Relaxed structures from a DFT study of these cases:
- the reaction Si* + F* + CH3OH(g) → Si(OCH3)* + HF(g) at a top Si atom (originally bonded to 3 O and 1 F) on amorphous SiO2 with 4.1 F per nm²
- the reaction Si* + F* + Si(CH3)3(OCH3)(g) → Si(OCH3)* + SiF(CH3)3(g) at a top Si atom (originally bonded to 3 O and 1 F) on amorphous SiO2 with 4.1 F per nm²
- a top Si atom (originally bonded to 3 O and 1 F) carrying 1 OCH3 (the surface has 1 F fewer) on amorphous SiO2 with 4.1 F per nm²

They can include metastable forms and reference structures, such as a clean host or a free molecule. Learned potentials proposed many of the starting structures, and made any amorphous part.

A slab (CF5H9O55Si29), relaxed in r2SCAN+rVV10 with the first 43 atoms held:
99
Lattice="12.0481 0 0 -0.1842 12.0409 0 0 0 30" pbc="T T F"
H 6.495 8.504 6
H 1.397 2.37 6.221
H 5.891 4.253 6.189
H 11.44 11.547 6.235
O 0.269 11.591 6.618
O 0.771 2.226 6.933
O 8.161 3.645 7.092
H 10.633 4.226 7.212
Si 6.606 3.958 7.436
Si 6.571 8.685 7.449
Si 0.771 0.764 7.654
O 7.192 10.182 7.744
H 2.94 4.14 7.884
Si 9.444 3.98 8.027
O 5.941 2.668 8.148
O 7.549 7.546 8.092
O 5.076 8.57 8.086
O 2.237 0.405 8.21
O 6.488 5.182 8.481
O 9.145 0.083 8.704
O 11.695 0.874 8.784
O 9.067 5.368 8.81
O 3.884 10.753 8.875
O 9.703 2.679 8.951
Si 7.654 6.183 8.968
Si 7.948 10.878 9.001
Si 3.326 0.06 9.346
Si 10.2 1.178 9.301
Si 2.994 4.342 9.335
Si 4.285 9.267 9.312
Si 5.335 2.545 9.649
O 8.806 9.659 9.647
O 4.435 1.199 9.654
O 2.707 5.875 9.705
O 2.968 8.441 9.835
O 4.384 3.811 9.963
O 1.833 3.47 10.075
O 6.863 11.426 10.101
O 7.36 6.45 10.524
O 5.329 9.28 10.562
Si 2.962 7.071 10.73
O 2.308 11.819 10.685
O 6.532 2.605 10.753
O 10.302 1.106 10.918
Si 9.239 9.623 11.225
O 11.587 3.344 11.381
O 4.441 6.918 11.376
Si 1.153 3.302 11.524
O 8.934 3.235 11.634
O 9.224 8.066 11.607
O 10.678 10.266 11.574
Si 7.017 11.507 11.711
Si 10.339 2.448 11.848
O 1.75 7.087 11.801
Si 7.99 7.058 11.886
Si 5.262 8.244 11.853
Si 7.55 2.474 11.969
O 7.841 0.886 12.123
O 1.636 1.893 12.137
O 8.09 10.368 12.108
Si 2.112 0.347 12.16
O 1.556 4.544 12.48
O 6.698 7.844 12.485
O 5.61 11.347 12.48
O 11.47 6.135 12.734
O 0.687 11.514 12.731
Si 1.047 6.044 12.833
O 8.709 5.998 12.873
O 4.341 8.858 13.019
Si 11.345 10.737 12.99
O 3.429 0.291 13.108
O 10.457 2.079 13.409
O 7.014 2.941 13.421
Si 10.134 6.098 13.662
Si 4.671 11.862 13.711
O 10.248 11.586 13.83
O 11.649 9.415 13.869
O 1.543 6.389 14.32
O 5.674 0.971 14.492
Si 9.962 0.954 14.458
F 10.2 4.79 14.535
O 10.136 7.385 14.634
Si 4.161 9.115 14.598
Si 6.984 1.898 14.674
O 8.376 1.064 14.789
O 4.387 10.697 14.796
O 2.722 8.628 15.093
Si 11.097 8.583 15.139
F 5.269 8.332 15.399
Si 1.747 7.413 15.563
F 10.727 1.183 15.808
F 6.794 2.727 15.989
H 3.371 5.048 15.981
O 0.311 8.035 15.967
F 10.238 9.503 16.073
C 3.438 5.744 16.82
H 4.371 6.307 16.755
O 2.318 6.63 16.837
H 3.424 5.18 17.75

A slab (CF5H9O55Si29), relaxed in r2SCAN+rVV10 with the first 43 atoms held:
99
Lattice="12.0481 0 0 -0.1842 12.0409 0 0 0 30" pbc="T T F"
H 6.495 8.504 6
H 1.397 2.37 6.221
H 5.891 4.253 6.189
H 11.44 11.547 6.235
O 0.269 11.591 6.618
O 0.771 2.226 6.933
O 8.161 3.645 7.092
H 10.633 4.226 7.212
Si 6.606 3.958 7.436
Si 6.571 8.685 7.449
Si 0.771 0.764 7.654
O 7.192 10.182 7.744
H 2.94 4.14 7.884
Si 9.444 3.98 8.027
O 5.941 2.668 8.148
O 7.549 7.546 8.092
O 5.076 8.57 8.086
O 2.237 0.405 8.21
O 6.488 5.182 8.481
O 9.145 0.083 8.704
O 11.695 0.874 8.784
O 9.067 5.368 8.81
O 3.884 10.753 8.875
O 9.703 2.679 8.951
Si 7.654 6.183 8.968
Si 7.948 10.878 9.001
Si 3.326 0.06 9.346
Si 10.2 1.178 9.301
Si 2.994 4.342 9.335
Si 4.285 9.267 9.312
Si 5.335 2.545 9.649
O 8.806 9.659 9.647
O 4.435 1.199 9.654
O 2.707 5.875 9.705
O 2.968 8.441 9.835
O 4.384 3.811 9.963
O 1.833 3.47 10.075
O 6.863 11.426 10.101
O 7.36 6.45 10.524
O 5.329 9.28 10.562
Si 2.962 7.071 10.73
O 2.308 11.819 10.685
O 6.532 2.605 10.753
O 10.303 1.104 10.918
Si 9.239 9.623 11.225
O 11.587 3.342 11.379
O 4.439 6.921 11.38
Si 1.153 3.301 11.524
O 8.936 3.236 11.631
O 9.224 8.066 11.61
O 10.679 10.266 11.573
Si 7.018 11.509 11.71
Si 10.34 2.447 11.846
O 1.75 7.088 11.801
Si 7.988 7.059 11.886
Si 5.261 8.246 11.856
Si 7.551 2.476 11.968
O 7.844 0.888 12.122
O 1.637 1.893 12.139
O 8.091 10.369 12.108
Si 2.114 0.347 12.161
O 1.552 4.544 12.481
O 6.698 7.846 12.484
O 5.611 11.351 12.478
O 11.465 6.134 12.724
O 0.689 11.515 12.731
Si 1.042 6.045 12.83
O 8.706 5.994 12.87
O 4.342 8.862 13.023
Si 11.346 10.736 12.987
O 3.43 0.29 13.11
O 10.457 2.079 13.408
O 7.02 2.944 13.421
Si 10.131 6.097 13.654
Si 4.674 11.865 13.711
O 10.25 11.585 13.831
O 11.65 9.413 13.865
O 1.527 6.394 14.32
O 5.674 0.979 14.489
Si 9.961 0.953 14.455
F 10.207 4.792 14.534
O 10.13 7.384 14.626
Si 4.171 9.12 14.604
Si 6.986 1.901 14.673
O 8.376 1.061 14.787
O 4.399 10.702 14.799
Si 11.096 8.578 15.131
O 2.719 8.657 15.092
F 5.272 8.333 15.402
Si 1.766 7.431 15.546
F 10.726 1.185 15.805
F 6.804 2.725 15.991
O 0.308 8.018 15.956
F 10.241 9.498 16.07
O 2.464 6.693 16.782
H 2.576 4.648 17.034
H 0.926 5.307 17.119
C 1.973 5.49 17.375
H 2.062 5.584 18.455

A slab (CF5H9O55Si29), relaxed in r2SCAN+rVV10 with the first 43 atoms held:
99
Lattice="12.0481 0 0 -0.1842 12.0409 0 0 0 30" pbc="T T F"
H 6.495 8.504 6
H 1.397 2.37 6.221
H 5.891 4.253 6.189
H 11.44 11.547 6.235
O 0.269 11.591 6.618
O 0.771 2.226 6.933
O 8.161 3.645 7.092
H 10.633 4.226 7.212
Si 6.606 3.958 7.436
Si 6.571 8.685 7.449
Si 0.771 0.764 7.654
O 7.192 10.182 7.744
H 2.94 4.14 7.884
Si 9.444 3.98 8.027
O 5.941 2.668 8.148
O 7.549 7.546 8.092
O 5.076 8.57 8.086
O 2.237 0.405 8.21
O 6.488 5.182 8.481
O 9.145 0.083 8.704
O 11.695 0.874 8.784
O 9.067 5.368 8.81
O 3.884 10.753 8.875
O 9.703 2.679 8.951
Si 7.654 6.183 8.968
Si 7.948 10.878 9.001
Si 3.326 0.06 9.346
Si 10.2 1.178 9.301
Si 2.994 4.342 9.335
Si 4.285 9.267 9.312
Si 5.335 2.545 9.649
O 8.806 9.659 9.647
O 4.435 1.199 9.654
O 2.707 5.875 9.705
O 2.968 8.441 9.835
O 4.384 3.811 9.963
O 1.833 3.47 10.075
O 6.863 11.426 10.101
O 7.36 6.45 10.524
O 5.329 9.28 10.562
Si 2.962 7.071 10.73
O 2.308 11.819 10.685
O 6.532 2.605 10.753
O 10.302 1.104 10.918
Si 9.239 9.623 11.225
O 11.587 3.342 11.378
O 4.44 6.92 11.378
Si 1.153 3.301 11.524
O 8.935 3.236 11.632
O 9.223 8.066 11.609
O 10.679 10.265 11.574
Si 7.018 11.508 11.711
Si 10.339 2.447 11.846
O 1.749 7.088 11.801
Si 7.987 7.059 11.886
Si 5.26 8.246 11.856
Si 7.55 2.475 11.969
O 7.843 0.888 12.122
O 1.637 1.893 12.138
O 8.091 10.369 12.108
Si 2.114 0.347 12.161
O 1.551 4.544 12.481
O 6.698 7.846 12.484
O 5.611 11.35 12.479
O 11.461 6.134 12.718
O 0.689 11.513 12.731
Si 1.038 6.045 12.827
O 8.704 5.994 12.871
O 4.341 8.861 13.022
Si 11.346 10.736 12.988
O 3.429 0.29 13.11
O 10.458 2.078 13.408
O 7.019 2.943 13.422
Si 10.131 6.096 13.653
Si 4.673 11.864 13.712
O 10.251 11.585 13.832
O 11.651 9.413 13.867
O 1.516 6.395 14.32
O 5.675 0.976 14.491
Si 9.962 0.953 14.455
F 10.208 4.79 14.531
O 10.133 7.382 14.627
Si 4.169 9.118 14.603
Si 6.986 1.899 14.674
O 8.377 1.061 14.787
O 4.397 10.7 14.799
Si 11.094 8.578 15.133
O 2.716 8.655 15.089
F 5.268 8.331 15.402
Si 1.76 7.432 15.545
F 10.728 1.186 15.805
F 6.805 2.723 15.992
O 0.306 8.023 15.962
F 10.236 9.497 16.07
H 1.691 4.753 16.654
O 2.465 6.686 16.774
C 1.95 5.51 17.398
H 2.728 5.117 18.049
H 1.068 5.75 17.995
